Relaxed structures from a DFT study of these cases:
- bis(tert-butylimido)bis(dimethylamido)molybdenum adsorbed on a full inhibitor layer of butylphosphonic acid (bound by BuPO3H2 + OH* → PC4H10O3* + H2O; 3.4 per nm²) on amorphous SiO2 with 4.1 OH per nm²
- the reaction [C4H9O3P]H* + Mo(NtBu)2(NMe2)2 → [C4H9O3P]Mo(NtBu)2(NMe2)* + HNMe2 (Mo(NtBu)2(NMe2)2 = bis(tert-butylimido)bis(dimethylamido)molybdenum) at a full inhibitor layer of butylphosphonic acid (bound by BuPO3H2 + OH* → PC4H10O3* + H2O; 3.4 per nm²) on amorphous SiO2 with 4.1 OH per nm²
- the reaction O-H* + Mo(NtBu)2(NMe2)2 → O-Mo(NtBu)2(NMe2)* + HNMe2 (Mo(NtBu)2(NMe2)2 = bis(tert-butylimido)bis(dimethylamido)molybdenum) at a full inhibitor layer of butylphosphonic acid (bound by BuPO3H2 + OH* → PC4H10O3* + H2O; 3.4 per nm²) on amorphous SiO2 with 4.1 OH per nm²
- bis(tert-butylimido)bis(dimethylamido)molybdenum adsorbed on a full inhibitor layer of butylphosphonic acid (bound by BuPO3H2 + OH* → PC4H10O3* + H2O; 3.4 per nm²), less one molecule per cell, on amorphous SiO2 with 4.1 OH per nm²
- the reaction [C4H9O3P]H* + Mo(NtBu)2(NMe2)2 → [C4H9O3P]Mo(NtBu)2(NMe2)* + HNMe2 (Mo(NtBu)2(NMe2)2 = bis(tert-butylimido)bis(dimethylamido)molybdenum) at a full inhibitor layer of butylphosphonic acid (bound by BuPO3H2 + OH* → PC4H10O3* + H2O; 3.4 per nm²), less one molecule per cell, on amorphous SiO2 with 4.1 OH per nm²
- the reaction O-H* + Mo(NtBu)2(NMe2)2 → O-Mo(NtBu)2(NMe2)* + HNMe2 (Mo(NtBu)2(NMe2)2 = bis(tert-butylimido)bis(dimethylamido)molybdenum) at a full inhibitor layer of butylphosphonic acid (bound by BuPO3H2 + OH* → PC4H10O3* + H2O; 3.4 per nm²), less one molecule per cell, on amorphous SiO2 with 4.1 OH per nm²

They can include metastable forms and reference structures, such as a clean host or a free molecule. Learned potentials proposed many of the starting structures, and made any amorphous part.

A slab (C16H48O68P4Si29), relaxed in r2SCAN+rVV10 with the first 34 atoms held:
165
Lattice="12.0481 0 0 -0.1842 12.0409 0 0 0 30" pbc="T T F"
H 6.495 8.504 6
H 1.397 2.37 6.221
H 5.891 4.253 6.189
H 11.44 11.547 6.236
O 0.269 11.591 6.618
O 0.771 2.226 6.933
O 8.161 3.645 7.092
H 10.633 4.226 7.212
Si 6.606 3.958 7.436
Si 6.571 8.685 7.449
Si 0.771 0.764 7.654
O 7.192 10.182 7.744
H 2.94 4.14 7.884
Si 9.444 3.98 8.027
O 5.941 2.668 8.148
O 7.549 7.546 8.092
O 5.076 8.57 8.086
O 2.237 0.405 8.21
O 6.488 5.182 8.481
O 9.145 0.083 8.704
O 11.695 0.874 8.784
O 9.067 5.368 8.81
O 3.884 10.753 8.875
O 9.703 2.679 8.951
Si 7.654 6.183 8.968
Si 7.948 10.878 9.001
Si 3.326 0.06 9.346
Si 10.2 1.178 9.301
Si 4.285 9.267 9.312
O 8.806 9.659 9.647
O 2.968 8.441 9.835
O 6.863 11.426 10.101
O 5.329 9.28 10.562
O 2.308 11.819 10.685
Si 3.006 4.308 9.337
O 2.999 5.901 9.499
O 4.471 1.164 9.66
Si 5.36 2.517 9.665
O 4.375 3.747 9.987
O 1.792 3.626 10.17
O 7.316 6.463 10.516
Si 2.85 7.037 10.608
O 6.531 2.624 10.796
O 10.349 1.101 10.901
Si 9.196 9.473 11.21
O 1.42 6.823 11.351
O 10.686 10.013 11.424
O 11.731 3.28 11.582
O 4.138 7.047 11.609
Si 1.298 3.337 11.688
O 9.025 7.965 11.745
Si 7.103 11.498 11.704
O 9.046 3.171 11.78
Si 10.458 2.357 11.932
Si 4.993 8.407 11.932
O 7.969 0.866 12.04
Si 7.608 2.439 11.995
Si 7.685 7.068 11.959
Si 2.013 0.318 12.126
O 8.169 10.355 12.104
O 1.987 1.95 12.208
O 0.309 11.881 12.309
O 6.444 7.975 12.505
O 1.678 4.593 12.68
Si 11.464 10.612 12.702
O 5.858 11.357 12.726
Si 1.153 6.136 12.805
O 4.01 9.277 12.875
O 8 5.894 13.009
O 0.401 9.405 13.139
O 2.747 11.636 13.25
O 10.751 1.775 13.404
O 11.687 6.167 13.402
O 7.083 2.772 13.494
O 1.927 7.176 13.818
O 10.372 11.175 13.786
Si 3.38 10.312 13.953
H 7.853 10.166 14.204
H 3.689 2.149 14.308
Si 1.149 8.555 14.298
Si 10.275 0.617 14.415
Si 5.954 11.326 14.383
Si 8.55 5.677 14.512
O 9.293 4.256 14.603
O 8.756 0.988 14.798
Si 7.398 1.882 14.832
O 7.162 10.359 14.847
H 4.213 6.461 14.87
Si 11.218 6.675 14.903
O 5.092 6.861 14.907
O 9.614 6.861 14.881
O 2.285 9.538 14.88
O 4.556 10.761 14.946
O 6.228 0.784 14.962
H 1.355 1.647 15.089
H 2.972 3.556 15.095
C 3.314 2.53 15.259
O -0.053 8.066 15.259
H 9.745 3.912 15.398
O 7.28 5.794 15.524
O 11.169 0.618 15.774
C 2.182 1.67 15.807
H 2.522 0.635 15.929
H 4.149 2.56 15.961
O 11.7 5.582 16.01
O 7.369 2.882 16.103
P 5.958 6.372 16.151
H 6.991 8.477 16.271
O 10.578 2.875 16.735
H 4.532 8.782 16.879
H 1.356 3.238 17.016
O 5.232 5.372 16.967
H 1.928 7.042 16.952
C 6.469 7.848 17
P 11.025 1.485 17.097
C 1.698 2.209 17.148
H 2.163 5.316 17.222
H 6.206 10.564 17.394
H 5.422 3.895 17.61
H 8.311 4.859 17.581
P -0.084 5.962 17.573
C 1.696 6.215 17.634
C 5.308 8.621 17.634
P 7.214 2.744 17.686
H 11.235 3.927 17.683
H 7.209 7.539 17.745
H 2.553 2.258 17.83
H 0.855 0.348 17.936
C 0.594 1.407 17.851
O 5.698 2.998 17.963
O 11.13 7.084 18.018
O 10.075 0.731 18.051
H 9.076 1.004 18.084
O 7.647 1.405 18.162
C 5.746 9.975 18.193
O 11.706 4.588 18.282
C 8.159 4.113 18.365
H 4.861 8.017 18.43
H 4.853 10.525 18.503
H 9.146 3.714 18.606
H 2.409 8.639 18.689
H 0.453 1.78 18.869
H 3.33 6.327 19.006
C 2.254 6.527 19.026
H 7.639 9.366 19.092
H 6.567 5.198 19.34
H 8.699 6.569 19.373
C 6.713 9.878 19.365
C 2.012 7.969 19.462
H 0.937 8.16 19.509
C 7.538 4.767 19.601
H 6.987 10.873 19.717
H 1.83 5.837 19.764
C 8.449 5.853 20.163
H 6.264 9.334 20.201
H 7.343 4.01 20.368
H 9.407 5.408 20.455
H 3.752 8.114 20.751
C 2.672 8.28 20.797
H 6.866 7.024 21.066
H 2.508 9.317 21.093
C 7.821 6.573 21.347
H 2.276 7.641 21.59
H 8.468 7.37 21.716
H 7.629 5.884 22.173

A slab (C16H48O68P4Si29), relaxed in r2SCAN+rVV10 with the first 34 atoms held:
165
Lattice="12.0481 0 0 -0.1842 12.0409 0 0 0 30" pbc="T T F"
H 6.495 8.504 6
H 1.397 2.37 6.221
H 5.891 4.253 6.189
H 11.44 11.547 6.236
O 0.269 11.591 6.618
O 0.771 2.226 6.933
O 8.161 3.645 7.092
H 10.633 4.226 7.212
Si 6.606 3.958 7.436
Si 6.571 8.685 7.449
Si 0.771 0.764 7.654
O 7.192 10.182 7.744
H 2.94 4.14 7.884
Si 9.444 3.98 8.027
O 5.941 2.668 8.148
O 7.549 7.546 8.092
O 5.076 8.57 8.086
O 2.237 0.405 8.21
O 6.488 5.182 8.481
O 9.145 0.083 8.704
O 11.695 0.874 8.784
O 9.067 5.368 8.81
O 3.884 10.753 8.875
O 9.703 2.679 8.951
Si 7.654 6.183 8.968
Si 7.948 10.878 9.001
Si 3.326 0.06 9.346
Si 10.2 1.178 9.301
Si 4.285 9.267 9.312
O 8.806 9.659 9.647
O 2.968 8.441 9.835
O 6.863 11.426 10.101
O 5.329 9.28 10.562
O 2.308 11.819 10.685
Si 3.004 4.296 9.33
O 3.014 5.892 9.456
O 4.472 1.162 9.659
Si 5.356 2.517 9.66
O 4.372 3.743 9.991
O 1.792 3.603 10.155
O 7.329 6.449 10.528
Si 2.863 7.021 10.569
O 6.529 2.636 10.786
O 10.336 1.099 10.903
Si 9.188 9.478 11.215
O 1.423 6.8 11.279
O 10.675 10.013 11.461
O 11.724 3.274 11.563
O 4.15 7.026 11.568
Si 1.292 3.317 11.675
O 9.016 7.972 11.749
Si 7.089 11.495 11.705
O 9.034 3.167 11.787
Si 10.451 2.358 11.932
Si 4.988 8.385 11.919
Si 7.593 2.445 11.991
Si 7.691 7.061 11.974
Si 1.998 0.294 12.131
O 7.936 0.871 12.053
O 8.162 10.362 12.105
O 1.966 1.927 12.212
O 0.304 11.834 12.334
O 6.428 7.945 12.52
O 1.691 4.581 12.642
Si 1.172 6.126 12.735
O 5.839 11.336 12.717
Si 11.423 10.603 12.761
O 4.006 9.237 12.88
O 8.053 5.923 13.048
O 11.686 6.18 13.286
O 0.277 9.372 13.288
O 2.726 11.598 13.251
O 10.757 1.784 13.402
O 7.02 2.799 13.477
O 1.927 7.174 13.74
O 10.336 11.202 13.832
H 5.384 4.573 13.884
Si 3.365 10.276 13.95
O 5.251 5.493 14.157
Si 1.138 8.486 14.335
H 7.908 10.278 14.336
Si 10.259 0.665 14.439
Si 5.928 11.326 14.375
Si 8.572 5.597 14.545
O 9.21 4.127 14.581
O 8.72 1.003 14.762
Si 7.367 1.893 14.812
O 6.188 0.799 14.912
Si 11.33 6.487 14.859
O 2.279 9.489 14.881
O 7.115 10.353 14.876
O 4.536 10.746 14.934
O 9.736 6.65 15.021
H 5.82 8.138 15.278
O 0.033 7.859 15.351
H 9.626 3.91 15.473
P 5.734 5.789 15.642
O 7.323 5.811 15.583
O -0.029 5.293 15.717
H 4.196 7.565 15.686
O 11.135 0.769 15.788
C 5.256 7.479 15.944
O 7.321 2.854 16.112
O 0.709 3.114 16.528
H 11.228 10.071 16.498
O 5.214 4.843 16.649
H 0.755 10.865 16.58
O 10.312 3.84 16.887
P 11.748 4.239 16.872
H 0.514 2.305 17.131
C 11.873 10.688 17.13
H 5.74 9.97 17.203
P 11.243 0.232 17.285
H 5.161 3.291 17.434
C 5.487 7.845 17.417
H 4.075 9.464 17.39
H 2.302 5.15 17.644
P 7.1 2.525 17.663
H 6.541 7.689 17.673
C 5.093 9.279 17.748
O 5.539 2.467 17.829
O 9.641 11.909 17.779
H 9.048 0.526 17.883
H 8.492 4.405 17.912
O 7.733 1.241 18.045
H 4.911 7.156 18.041
O 12.01 1.246 18.058
H 0.341 8.929 18.236
C 0.261 5.029 18.384
H -0.055 6.078 18.354
C 7.718 3.964 18.539
C 0.12 9.98 18.457
H 6.893 4.677 18.616
C 1.777 4.899 18.572
H 2.191 10.526 18.608
H 2.008 3.847 18.765
H 11.268 9.979 19.08
H 11.774 4.558 19.213
H 4.389 5.356 19.173
C 5.181 9.563 19.24
C 1.289 10.586 19.228
H 2.29 6.811 19.407
H 1.103 11.649 19.395
H 4.905 10.595 19.461
H 6.198 9.407 19.609
C 2.326 5.757 19.705
H 9.086 2.873 19.79
H 4.515 8.906 19.807
C 8.288 3.612 19.914
C 3.754 5.361 20.062
H 8.756 4.512 20.327
H 1.716 8.816 20.414
H 6.767 2.2 20.482
H 3.778 4.352 20.482
H 1.684 5.666 20.588
C 1.527 9.883 20.556
H 4.193 6.042 20.793
C 7.251 3.088 20.9
H 6.462 3.839 21.024
H 2.386 10.304 21.081
H 0.656 9.978 21.21
H 8.625 1.971 22.143
C 7.864 2.746 22.25
H 8.343 3.62 22.698
H 7.113 2.381 22.951

A slab (C28H78MoN4O68P4Si29), relaxed in r2SCAN+rVV10 with the first 34 atoms held:
212
Lattice="12.0481 0 0 -0.1842 12.0409 0 0 0 32.5" pbc="T T F"
H 6.495 8.504 6
H 1.397 2.37 6.221
H 5.891 4.253 6.189
H 11.44 11.547 6.236
O 0.269 11.591 6.618
O 0.771 2.226 6.933
O 8.161 3.645 7.092
H 10.633 4.226 7.212
Si 6.606 3.958 7.436
Si 6.571 8.685 7.449
Si 0.771 0.764 7.654
O 7.192 10.182 7.744
H 2.94 4.14 7.884
Si 9.444 3.98 8.027
O 5.941 2.668 8.148
O 7.549 7.546 8.092
O 5.076 8.57 8.086
O 2.237 0.405 8.21
O 6.488 5.182 8.481
O 9.145 0.083 8.704
O 11.695 0.874 8.784
O 9.067 5.368 8.81
O 3.884 10.753 8.875
O 9.703 2.679 8.951
Si 7.654 6.183 8.968
Si 7.948 10.878 9.001
Si 3.326 0.06 9.347
Si 10.2 1.178 9.301
Si 4.285 9.267 9.312
O 8.806 9.659 9.647
O 2.968 8.441 9.835
O 6.863 11.426 10.101
O 5.329 9.28 10.562
O 2.308 11.819 10.685
Si 3.006 4.316 9.329
O 3.049 5.906 9.5
O 4.476 1.157 9.665
Si 5.355 2.516 9.663
O 4.356 3.729 9.991
O 1.761 3.653 10.13
O 7.28 6.502 10.498
Si 2.866 7.04 10.605
O 6.515 2.66 10.805
O 10.356 1.094 10.902
Si 9.268 9.455 11.167
O 1.421 6.819 11.313
O 10.778 9.974 11.277
O 11.717 3.308 11.571
O 4.13 7.081 11.635
Si 1.286 3.367 11.654
O 9.052 7.951 11.708
O 9.045 3.138 11.773
Si 7.141 11.411 11.783
Si 10.471 2.352 11.928
Si 7.674 7.116 11.927
Si 4.989 8.441 11.941
O 7.907 0.844 12.016
Si 7.607 2.413 11.971
Si 2.023 0.365 12.102
O 8.314 10.365 12.07
O 1.976 1.987 12.173
O 0.342 11.874 12.284
O 6.437 8.005 12.522
O 1.709 4.605 12.636
Si 11.516 10.568 12.576
Si 1.195 6.139 12.774
O 4.025 9.343 12.873
O 7.965 5.926 12.955
O 0.416 9.331 12.998
O 6.166 11.126 13.072
O 2.798 11.752 13.218
O 10.807 1.75 13.386
O 11.726 6.15 13.38
O 7.118 2.723 13.506
O 10.424 11.09 13.662
O 1.952 7.203 13.766
H 5.851 4.072 13.932
Si 3.391 10.416 13.913
O 5.385 4.888 14.201
Si 1.171 8.576 14.203
Si 10.389 0.519 14.334
O 9.368 4.34 14.387
Si 8.577 5.714 14.425
O 8.847 0.808 14.698
Si 7.543 1.774 14.798
Si 11.223 6.712 14.828
O 9.621 6.928 14.805
O 2.22 9.652 14.764
Si 6.036 11.225 14.782
H 4.744 7.458 14.881
O 4.468 10.855 14.984
O 6.313 0.796 15.071
H 9.892 3.918 15.132
O -0.029 8.091 15.197
O 7.341 5.856 15.504
O 11.342 0.405 15.637
P 5.8 5.445 15.617
O 1.236 4.015 15.651
H 1.468 3.044 15.819
H 2.796 6.288 15.817
C 4.865 6.948 15.84
O 6.858 10.381 15.849
O 7.785 2.839 16.003
O 11.606 5.738 16.078
H 10.501 9.72 16.069
O 10.849 3.335 16.167
H 8.379 8.67 16.155
H 9.173 10.886 16.307
O 1.307 1.671 16.529
P 11.98 4.255 16.476
C 3.525 6.662 16.538
H 5.483 7.587 16.483
H 2.756 8.682 16.61
O 5.584 4.512 16.746
C 9.719 10.057 16.751
P 0.21 0.732 16.869
N 8.762 8.987 17.041
H 1.781 11.232 17.008
H 0.25 10.382 17.089
H 3.688 5.85 17.246
H 4.331 10.317 17.165
H 10.363 7.619 17.335
C 2.982 7.868 17.296
H 0.949 7.142 17.487
C 0.788 11.254 17.462
H 3.87 11.985 17.501
P 7.897 2.583 17.563
H 5.904 3.196 17.573
H 9.382 4.409 17.634
H 8.73 6.991 17.672
C 9.38 7.861 17.748
H 10.158 10.394 17.69
H 10.288 1.315 17.818
O 8.719 1.387 17.88
H 3.772 8.252 17.945
C 4.289 11.071 17.945
O 11.279 1.183 17.997
O 6.41 2.456 18.026
H 2.426 4.64 18.12
H 7.75 4.861 18.139
C 1.747 7.53 18.119
Mo 7.01 10.017 18.086
C 0.291 4.311 18.245
H 1.968 2.969 18.283
C 8.537 4.109 18.254
N 5.592 11.32 18.504
C 1.732 3.974 18.635
H 0.01 5.306 18.605
H 1.357 8.408 18.637
N 6.218 8.513 18.59
H 11.657 3.591 18.702
H 5.669 5.856 18.721
H 3.598 10.717 18.728
H 9.5 8.117 18.797
H 1.97 6.776 18.879
C 0.882 11.194 18.993
H 4.142 6.639 19.148
H 2.66 0.593 19.204
H 1.443 10.292 19.256
H 5.094 1.055 19.386
N 8.023 10.462 19.435
H -0.12 11.066 19.405
C 5.16 6.451 19.48
C 5.683 0.168 19.635
H 1.072 1.22 19.597
H 10.238 0.221 19.745
C 1.716 0.342 19.693
C 8.959 3.963 19.72
H 9.717 3.177 19.804
C 5.904 7.749 19.789
H 6.67 0.502 19.943
H 4.127 3.985 19.894
H 7.757 6.64 19.922
H 10.543 9.72 19.923
H 9.447 4.896 20.028
C 1.974 4.054 20.137
H 4.085 8.863 20.17
H 3.407 2.44 20.304
H 8.755 0.87 20.425
H 7.362 2.698 20.431
H 5.102 5.863 20.397
C 3.352 3.511 20.499
H 7.022 4.403 20.545
H 1.875 5.092 20.477
C 7.196 7.366 20.513
H 5.003 11.707 20.485
C 9.54 0.13 20.571
C 8.768 10.758 20.649
H 1.2 3.485 20.667
C 7.815 3.661 20.682
H 7.815 8.243 20.654
C 5.012 8.615 20.692
C 9.931 9.766 20.822
H 5.513 9.544 20.956
H 9.588 8.76 21.058
C 1.95 0.037 21.166
H 2.45 11.234 21.286
H 10.066 0.351 21.504
H 6.976 6.92 21.487
H 3.593 3.675 21.551
H 4.757 8.067 21.603
H 10.566 10.106 21.644
H 2.378 0.891 21.695
H 0.827 11.816 21.662
H 7.033 11.39 21.802
C 7.859 10.684 21.886
H 7.451 9.686 22.035
C 8.281 3.653 22.13
H 9.057 2.9 22.286
H 8.7 4.623 22.412
H 7.46 3.432 22.814
H 8.445 10.946 22.769

A slab (C26H71MoN3O68P4Si29), relaxed in r2SCAN+rVV10 with the first 34 atoms held:
202
Lattice="12.0481 0 0 -0.1842 12.0409 0 0 0 32.5" pbc="T T F"
H 6.495 8.504 6
H 1.397 2.37 6.221
H 5.891 4.253 6.189
H 11.44 11.547 6.236
O 0.269 11.591 6.618
O 0.771 2.226 6.933
O 8.161 3.645 7.092
H 10.633 4.226 7.212
Si 6.606 3.958 7.436
Si 6.571 8.685 7.449
Si 0.771 0.764 7.654
O 7.192 10.182 7.744
H 2.94 4.14 7.884
Si 9.444 3.98 8.027
O 5.941 2.668 8.148
O 7.549 7.546 8.092
O 5.076 8.57 8.086
O 2.237 0.405 8.21
O 6.488 5.182 8.481
O 9.145 0.083 8.704
O 11.695 0.874 8.784
O 9.067 5.368 8.81
O 3.884 10.753 8.875
O 9.703 2.679 8.951
Si 7.654 6.183 8.968
Si 7.948 10.878 9.001
Si 3.326 0.06 9.347
Si 10.2 1.178 9.301
Si 4.285 9.267 9.312
O 8.806 9.659 9.647
O 2.968 8.441 9.835
O 6.863 11.426 10.101
O 5.329 9.28 10.562
O 2.308 11.819 10.685
Si 2.992 4.314 9.334
O 3.02 5.905 9.505
O 4.476 1.159 9.667
Si 5.35 2.522 9.659
O 4.35 3.734 9.988
O 1.758 3.647 10.15
O 7.296 6.508 10.5
Si 2.856 7.041 10.612
O 6.519 2.678 10.791
O 10.36 1.087 10.904
Si 9.285 9.47 11.165
O 1.418 6.829 11.336
O 10.791 10.006 11.268
O 11.728 3.276 11.613
O 4.135 7.071 11.626
Si 1.296 3.36 11.68
O 9.071 7.968 11.707
O 9.054 3.131 11.782
Si 7.153 11.418 11.761
Si 7.698 7.123 11.927
Si 4.997 8.426 11.933
O 7.904 0.852 11.989
Si 10.472 2.328 11.952
Si 7.608 2.419 11.955
Si 2.058 0.362 12.12
O 8.326 10.381 12.067
O 2.01 1.986 12.193
O 0.379 11.871 12.334
O 6.449 8.003 12.516
Si 11.531 10.569 12.582
O 1.694 4.615 12.654
Si 1.177 6.15 12.797
O 8.011 5.939 12.949
O 4.029 9.318 12.873
O 0.422 9.32 12.985
O 6.157 11.129 13.032
O 2.865 11.748 13.218
O 10.781 1.71 13.413
O 11.708 6.174 13.41
O 7.086 2.718 13.482
H 5.806 4.063 13.734
O 10.432 11.064 13.672
O 1.938 7.212 13.791
Si 3.414 10.393 13.919
O 5.371 4.902 13.984
Si 1.154 8.587 14.218
Si 10.321 0.475 14.341
O 9.349 4.301 14.376
Si 8.568 5.685 14.436
O 8.763 0.762 14.625
H 4.625 7.344 14.744
Si 6.059 11.225 14.715
Si 7.498 1.764 14.769
O 2.215 9.668 14.763
Si 11.213 6.734 14.871
O 9.606 6.874 14.896
O 4.528 10.759 14.998
O 6.26 0.786 15.05
H 9.885 3.914 15.13
O -0.058 8.133 15.209
O 7.272 5.76 15.449
P 5.727 5.358 15.452
O 1.215 3.958 15.648
O 11.142 0.369 15.731
C 4.797 6.864 15.71
O 6.995 10.414 15.74
H 1.398 2.972 15.793
H 2.718 6.244 15.794
O 7.779 2.794 15.991
O 11.686 5.773 16.103
O 10.819 3.397 16.208
H 5.446 7.523 16.297
O 1.241 1.562 16.433
P -0.059 4.275 16.492
O 5.444 4.338 16.49
C 3.489 6.606 16.474
H 2.769 8.642 16.567
P 0.104 0.719 16.877
H 1.479 11.013 16.933
H 3.668 5.793 17.176
C 3.013 7.83 17.25
H 4.274 10.304 17.26
H -0.126 10.411 17.316
H 5.829 3.118 17.446
C 0.581 11.22 17.522
P 7.843 2.545 17.551
H 9.302 4.384 17.608
H 0.955 7.222 17.571
H 3.846 11.96 17.65
H 3.849 8.202 17.847
Mo 6.969 10.102 17.786
O 8.655 1.354 17.905
H 10.257 1.379 17.852
O 11.257 1.324 18.006
O 6.336 2.425 17.968
H 2.474 4.61 18.038
C 4.292 11.044 18.055
H 1.998 2.947 18.201
C 8.477 4.065 18.246
H 7.68 4.806 18.162
C 1.821 7.542 18.15
N 6.265 8.531 18.209
C 0.345 4.319 18.25
H 5.703 5.828 18.264
N 5.645 11.314 18.492
C 1.793 3.951 18.576
H 0.103 5.32 18.62
H 11.712 3.614 18.729
H 1.528 8.427 18.718
H 2.052 6.754 18.873
H 3.679 10.679 18.891
H 2.675 0.702 19.021
H 4.286 6.586 19.009
H 7.995 6.62 18.99
H 10.697 9.605 19.007
N 8.202 10.377 18.994
C 0.898 11.265 19.026
C 5.348 6.386 19.128
H 1.491 10.377 19.264
C 6.151 7.659 19.376
H 10.378 0.126 19.47
H 1.117 1.311 19.531
C 1.784 0.449 19.598
H 5.269 0.981 19.552
H -0.032 11.156 19.576
C 5.867 0.077 19.691
H 9.73 3.131 19.729
C 8.946 3.895 19.694
H 4.243 4.055 19.73
C 7.556 7.224 19.783
H 6.889 0.374 19.908
H 8.181 8.091 19.914
H 9.412 4.833 20.016
H 5.461 5.75 20.007
C 10.24 9.47 19.986
H 3.613 2.462 20.088
C 2.106 4.012 20.065
H 9.933 8.431 20.07
H 4.412 8.659 20.182
C 9.065 10.445 20.168
C 3.519 3.517 20.343
C 9.6 11.871 20.323
H 8.965 0.542 20.423
H 7.408 2.558 20.395
H 1.988 5.041 20.427
C 5.437 8.439 20.491
H 5.268 11.558 20.543
H 1.379 3.41 20.624
H 7.029 4.247 20.604
C 7.845 3.52 20.679
H 7.539 6.641 20.708
H 5.941 9.378 20.701
H 10.991 9.658 20.755
C 2.146 0.201 21.058
H 2.665 11.41 21.152
H 10.221 11.925 21.222
H 3.802 3.638 21.391
H 5.397 7.84 21.405
H 2.602 1.077 21.523
H 7.942 9.109 21.522
C 8.315 10.127 21.473
H 7.48 10.814 21.609
H 1.071 11.984 21.636
C 8.359 3.451 22.109
H 9.149 2.702 22.203
H 9.007 10.271 22.306
H 8.778 4.411 22.422
H 7.565 3.189 22.81

A slab (C16H48O68P4Si29), relaxed in r2SCAN+rVV10 with the first 34 atoms held:
165
Lattice="12.0481 0 0 -0.1842 12.0409 0 0 0 30" pbc="T T F"
H 6.495 8.504 6
H 1.397 2.37 6.221
H 5.891 4.253 6.189
H 11.44 11.547 6.236
O 0.269 11.591 6.618
O 0.771 2.226 6.933
O 8.161 3.645 7.092
H 10.633 4.226 7.212
Si 6.606 3.958 7.436
Si 6.571 8.685 7.449
Si 0.771 0.764 7.654
O 7.192 10.182 7.744
H 2.94 4.14 7.884
Si 9.444 3.98 8.027
O 5.941 2.668 8.148
O 7.549 7.546 8.092
O 5.076 8.57 8.086
O 2.237 0.405 8.21
O 6.488 5.182 8.481
O 9.145 0.083 8.704
O 11.695 0.874 8.784
O 9.067 5.368 8.81
O 3.884 10.753 8.875
O 9.703 2.679 8.951
Si 7.654 6.183 8.968
Si 7.948 10.878 9.001
Si 3.326 0.06 9.346
Si 10.2 1.178 9.301
Si 4.285 9.267 9.312
O 8.806 9.659 9.647
O 2.968 8.441 9.835
O 6.863 11.426 10.101
O 5.329 9.28 10.562
O 2.308 11.819 10.685
Si 3.003 4.299 9.33
O 3.007 5.895 9.463
O 4.471 1.164 9.659
Si 5.354 2.519 9.661
O 4.372 3.747 9.986
O 1.792 3.601 10.151
O 7.324 6.456 10.523
Si 2.856 7.024 10.577
O 6.521 2.637 10.795
O 10.334 1.098 10.902
Si 9.191 9.481 11.215
O 1.417 6.803 11.292
O 11.721 3.28 11.548
O 10.676 10.02 11.463
O 4.142 7.03 11.578
Si 1.29 3.318 11.67
O 9.015 7.975 11.746
Si 7.088 11.49 11.708
O 9.028 3.166 11.781
Si 10.449 2.364 11.923
Si 4.983 8.39 11.918
Si 7.591 2.44 11.992
Si 7.686 7.068 11.969
Si 2.006 0.297 12.133
O 7.931 0.868 12.053
O 8.169 10.366 12.106
O 1.962 1.929 12.208
O 0.316 11.829 12.338
O 6.42 7.945 12.519
O 1.685 4.578 12.642
Si 1.17 6.12 12.746
O 5.847 11.322 12.729
Si 11.435 10.597 12.762
O 3.997 9.25 12.868
O 8.04 5.927 13.037
O 11.691 6.166 13.314
O 0.287 9.356 13.267
O 2.742 11.614 13.257
O 10.765 1.791 13.39
O 7.033 2.78 13.494
O 1.931 7.168 13.75
Si 3.37 10.283 13.95
O 10.372 11.202 13.853
H 5.774 4.251 13.992
O 5.326 5.079 14.239
Si 1.141 8.485 14.332
Si 10.296 0.674 14.439
H 7.951 10.302 14.413
Si 5.941 11.3 14.389
O 9.228 4.148 14.531
Si 8.574 5.608 14.531
O 8.746 0.969 14.753
Si 7.397 1.859 14.823
O 6.212 0.773 14.924
Si 11.312 6.505 14.877
H 4.184 7.212 14.946
O 2.276 9.496 14.87
O 7.115 10.313 14.888
O 4.546 10.721 14.947
O 9.717 6.683 15.008
H 5.752 7.993 15.138
O 0.03 7.874 15.35
H 9.646 3.874 15.412
O 7.332 5.805 15.577
C 5.041 7.315 15.62
P 5.746 5.668 15.654
O 11.187 0.837 15.772
O 11.943 5.325 15.792
O 7.379 2.824 16.119
H 0.714 10.928 16.253
H 11.275 10.046 16.598
O 0.814 3.31 16.828
O 10.319 3.631 16.759
O 5.318 4.873 16.822
H 3.769 8.585 16.766
P 11.653 4.271 16.939
C 4.571 7.874 16.975
C -0.045 10.744 17.02
H 6.08 9.394 17.187
P 11.33 0.256 17.25
H 0.593 2.429 17.312
H 5.28 3.336 17.507
H 7.364 7.283 17.526
H 4.133 7.062 17.564
P 7.178 2.459 17.672
H 2.639 10.667 17.712
O 9.741 11.89 17.747
C 5.642 8.594 17.792
H 9.125 0.479 17.858
O 5.624 2.473 17.866
O 7.767 1.14 18.004
H 7.689 4.747 18.013
O 0.034 1.249 18.064
H 0.772 9.094 18.118
C 6.747 7.693 18.329
C 0.628 10.17 18.272
H 0.58 5.844 18.433
C 11.757 5.183 18.478
H 10.865 5.817 18.518
H 8.952 3.666 18.59
C 7.874 3.831 18.578
H 5.143 9.085 18.632
C 1.976 10.818 18.572
H 1.845 11.898 18.676
H 6.33 6.854 18.892
H 7.412 8.253 18.991
H -0.038 10.268 19.137
H 1.705 3.415 19.153
H 11.222 3.362 19.538
C 11.84 4.252 19.7
H 2.786 9.174 19.738
C 2.623 10.252 19.827
H 6.259 4.247 19.947
C 1.216 3.821 20.04
C 7.309 3.945 19.996
H 3.588 10.723 20.019
H 1.79 4.708 20.329
H 8.154 5.9 20.289
H 7.328 2.968 20.492
H 11.41 4.771 20.562
H 1.99 10.419 20.703
H 0.719 1.882 20.842
C 8.101 4.948 20.829
H 9.131 4.591 20.924
C 1.244 2.787 21.155
H 2.267 2.511 21.412
H 0.759 3.162 22.06
H 6.49 5.575 22.135
C 7.501 5.17 22.209
H 7.441 4.232 22.766
H 8.097 5.87 22.796
